Relaxed structures: Pbcn AlTaO4(001) on P42/mnm TiO2(101)

1 cell of AlTaO4(001) on 2 of TiO2(101), with [100] along [010]; the film is strained by +2.8% and −3.0% in the plane and +0.1% along its normal. The learned potential PET-MAD placed the film on the substrate, for up to three pairs of terminations. DFT then relaxed up to 6 Å on each side of the interface, with the rest of the substrate held and the rest of the film rigid, and the same atoms of each slab alone.

The interface (16 Al, 128 O, 16 Ta and 32 Ti atoms), relaxed in r2SCAN+rVV10:
192
Lattice="4.5875 0 0 0 10.9163 0 0 0 51.2" pbc="T T F"
O 0.961 1.795 6.502
O 1.33 4.523 6.502
O 0.961 7.253 6.502
O 1.33 9.981 6.502
Ti 0.228 0.342 7.306
Ti 2.066 3.07 7.306
Ti 0.228 5.8 7.306
Ti 2.066 8.528 7.306
O 3.197 1.435 7.946
O 3.683 4.165 7.947
O 3.197 6.893 7.946
O 3.683 9.623 7.947
O 0.923 0.213 8.979
O 1.37 2.943 8.979
O 0.923 5.671 8.979
O 1.37 8.401 8.979
Ti 2.401 1.361 9.659
Ti 4.48 4.089 9.657
Ti 2.401 6.819 9.659
Ti 4.48 9.547 9.657
O 3.674 2.569 10.448
O 3.206 5.298 10.448
O 3.674 8.027 10.448
O 3.206 10.756 10.448
O 1.404 1.347 11.416
O 0.891 4.076 11.418
O 1.404 6.805 11.416
O 0.891 9.534 11.418
Ti 0 2.554 12.185
Ti 2.294 5.283 12.185
Ti 0 8.012 12.185
Ti 2.294 10.741 12.185
O 3.689 0.998 12.941
O 3.192 3.727 12.941
O 3.689 6.456 12.941
O 3.192 9.185 12.941
O 0.898 2.507 13.914
O 1.396 5.237 13.914
O 0.898 7.966 13.914
O 1.396 10.695 13.914
Ti 0 0.952 14.67
Ti 2.294 3.681 14.67
Ti 0 6.41 14.67
Ti 2.294 9.139 14.67
O 3.192 2.125 15.427
O 3.689 4.854 15.427
O 3.192 7.583 15.427
O 3.689 10.312 15.427
O 0.898 0.905 16.4
O 1.396 3.634 16.4
O 0.898 6.363 16.4
O 1.396 9.092 16.4
Ti 2.294 2.078 17.156
Ti 0 4.807 17.156
Ti 2.294 7.536 17.156
Ti 0 10.265 17.156
O 3.192 0.522 17.912
O 3.689 3.251 17.912
O 3.192 5.98 17.912
O 3.689 8.71 17.912
O 1.396 2.032 18.885
O 0.898 4.761 18.885
O 1.396 7.49 18.885
O 0.898 10.219 18.885
Ti 2.294 0.476 19.642
Ti 0 3.205 19.642
Ti 2.294 5.934 19.642
Ti 0 8.663 19.642
O 3.677 1.664 20.415
O 3.2 4.396 20.397
O 3.678 7.125 20.402
O 3.195 9.864 20.424
O 1.362 5.875 21.332
O 1.366 0.432 21.369
O 0.911 3.149 21.36
O 0.92 8.613 21.351
Ti 4.576 1.544 22.149
Ti 2.244 4.331 22.082
Ti 0.021 7.112 22.09
Ti 2.285 9.862 22.207
O 3.239 2.837 22.874
O 3.618 5.59 22.868
O 3.252 8.317 22.902
O 3.631 0.112 22.959
O 0.949 1.524 23.846
O 1.362 4.264 23.806
O 1.018 6.954 23.755
O 1.274 9.723 23.831
Ti 2.331 2.652 24.515
Ti 4.565 5.37 24.488
Ti 2.337 8.007 24.541
Ti 0.05 10.868 24.799
O 3.33 1.372 25.441
O 3.614 4.02 25.386
O 3.503 6.875 25.392
O 3.383 9.57 25.481
O 0.861 5.527 26.237
O 1.231 8.191 26.221
O 1.226 0.067 26.3
O 1.304 2.774 26.251
Al 2.326 1.436 27.034
Al 4.556 6.947 26.963
Ta 0.06 3.949 27.139
Ta 2.287 9.462 27.188
O 3.359 0.105 27.89
O 3.36 2.743 27.899
O 3.517 5.544 27.879
O 3.578 8.221 27.88
O 1.249 1.508 28.612
O 1.066 6.973 28.584
O 1.285 4.176 28.668
O 1.026 9.64 28.684
Ta 2.31 5.795 29.426
Al 0.005 8.276 29.449
Ta 0.021 0.34 29.48
Al 2.319 2.842 29.452
O 3.365 1.522 30.294
O 3.342 4.184 30.262
O 3.533 6.986 30.288
O 3.558 9.644 30.253
O 1.273 0.091 31.02
O 1.242 2.745 30.991
O 1.036 5.545 31.011
O 1.076 8.216 30.991
Al 2.308 1.433 31.826
Ta 0.013 3.958 31.826
Al 0.015 6.892 31.826
Ta 2.308 9.416 31.827
O 3.342 0.095 32.636
O 3.57 5.552 32.636
O 3.365 2.77 32.662
O 3.545 8.227 32.661
O 1.252 1.503 33.367
O 1.277 4.18 33.393
O 1.072 6.963 33.366
O 1.048 9.638 33.394
Ta 0.014 0.316 34.202
Al 2.308 2.84 34.203
Ta 2.308 5.774 34.201
Al 0.014 8.299 34.202
O 3.365 1.504 35.038
O 3.342 4.179 35.012
O 3.545 6.962 35.037
O 3.568 9.638 35.011
O 1.252 2.771 35.744
O 1.072 8.227 35.742
O 1.276 0.094 35.768
O 1.049 5.553 35.768
Al 2.308 1.433 36.578
Ta 0.013 3.958 36.578
Al 0.015 6.892 36.577
Ta 2.308 9.416 36.578
O 3.342 0.095 37.387
O 3.365 2.77 37.413
O 3.57 5.552 37.387
O 3.545 8.227 37.413
O 1.252 1.503 38.118
O 1.277 4.18 38.144
O 1.072 6.963 38.117
O 1.048 9.638 38.145
Ta 0.014 0.316 38.953
Al 2.308 2.84 38.954
Ta 2.308 5.774 38.953
Al 0.014 8.299 38.954
O 3.377 1.52 39.796
O 3.307 4.197 39.762
O 3.534 6.977 39.795
O 3.606 9.656 39.762
O 1.286 0.107 40.545
O 1.238 2.721 40.495
O 1.038 5.564 40.545
O 1.085 8.178 40.493
Ta 0.062 3.942 41.318
Ta 2.259 9.4 41.318
Al 2.289 1.456 41.36
Al 0.033 6.913 41.359
O 3.344 0.118 42.117
O 3.564 5.575 42.115
O 3.352 2.795 42.164
O 3.559 8.254 42.158
O 1.15 4.151 42.862
O 1.172 9.606 42.86
O 1.319 1.515 43.063
O 1.001 6.973 43.062
Ta 4.423 0.38 43.639
Ta 2.484 5.836 43.636
Al 2.375 2.881 43.733
Al 4.534 8.339 43.73
O 3.458 1.644 44.545
O 3.445 7.104 44.541
O 2.729 4.333 44.709
O 4.184 9.79 44.709

The strained slab of Pbcn AlTaO4(001) alone (16 Al, 64 O and 16 Ta atoms), relaxed in r2SCAN+rVV10:
96
Lattice="4.5875 0 0 0 10.9163 0 0 0 32" pbc="T T F"
O 0.448 5.413 6.69
O 1.882 10.871 6.69
O 1.169 2.643 6.849
O 1.159 8.101 6.848
Al 2.248 1.404 7.664
Ta 0.197 3.905 7.747
Al 0.081 6.862 7.664
Ta 2.132 9.363 7.747
O 3.304 2.768 8.343
O 3.612 8.226 8.342
O 3.47 0.129 8.53
O 3.446 5.587 8.529
O 1.271 1.494 9.228
O 1.058 6.953 9.228
O 1.273 4.169 9.275
O 1.056 9.627 9.275
Al 2.331 2.832 10.029
Al 4.585 8.29 10.029
Ta 4.557 0.345 10.072
Ta 2.36 5.803 10.072
O 3.334 4.183 10.846
O 3.583 9.642 10.846
O 3.38 1.568 10.899
O 3.537 7.026 10.898
O 1.316 0.083 11.631
O 1.244 2.76 11.589
O 1.014 5.541 11.63
O 1.086 8.218 11.588
Al 2.312 1.443 12.435
Ta 0.017 3.967 12.436
Al 0.018 6.901 12.435
Ta 2.311 9.425 12.436
O 3.345 0.104 13.245
O 3.573 5.562 13.245
O 3.368 2.779 13.271
O 3.548 8.237 13.271
O 1.255 1.513 13.976
O 1.281 4.189 14.002
O 1.075 6.972 13.975
O 1.052 9.647 14.003
Ta 0.018 0.326 14.811
Al 2.311 2.85 14.812
Ta 2.311 5.784 14.811
Al 0.017 8.309 14.812
O 3.368 1.514 15.647
O 3.346 4.188 15.621
O 3.549 6.971 15.646
O 3.571 9.647 15.62
O 1.279 0.103 16.377
O 1.256 2.781 16.353
O 1.052 5.562 16.377
O 1.076 8.236 16.352
Al 2.312 1.443 17.187
Ta 0.017 3.967 17.187
Al 0.018 6.901 17.186
Ta 2.311 9.425 17.188
O 3.345 0.104 17.996
O 3.368 2.779 18.022
O 3.573 5.562 17.996
O 3.548 8.237 18.022
O 1.255 1.513 18.727
O 1.075 6.972 18.727
O 1.281 4.189 18.753
O 1.052 9.647 18.754
Ta 0.018 0.326 19.562
Al 2.311 2.85 19.563
Ta 2.311 5.784 19.562
Al 0.017 8.309 19.563
O 3.38 1.529 20.406
O 3.31 4.206 20.372
O 3.537 6.986 20.404
O 3.61 9.666 20.371
O 1.242 2.731 21.104
O 1.088 8.188 21.103
O 1.289 0.116 21.154
O 1.042 5.573 21.154
Ta 0.065 3.951 21.927
Ta 2.262 9.41 21.927
Al 2.293 1.466 21.969
Al 0.036 6.922 21.968
O 3.347 0.128 22.726
O 3.568 5.585 22.724
O 3.355 2.804 22.773
O 3.563 8.263 22.768
O 1.153 4.16 23.471
O 1.176 9.616 23.47
O 1.322 1.524 23.672
O 1.004 6.982 23.672
Ta 4.426 0.389 24.249
Ta 2.487 5.845 24.245
Al 2.378 2.89 24.342
Al 4.537 8.349 24.339
O 3.448 7.113 25.15
O 3.462 1.653 25.154
O 2.732 4.342 25.318
O 4.187 9.8 25.318
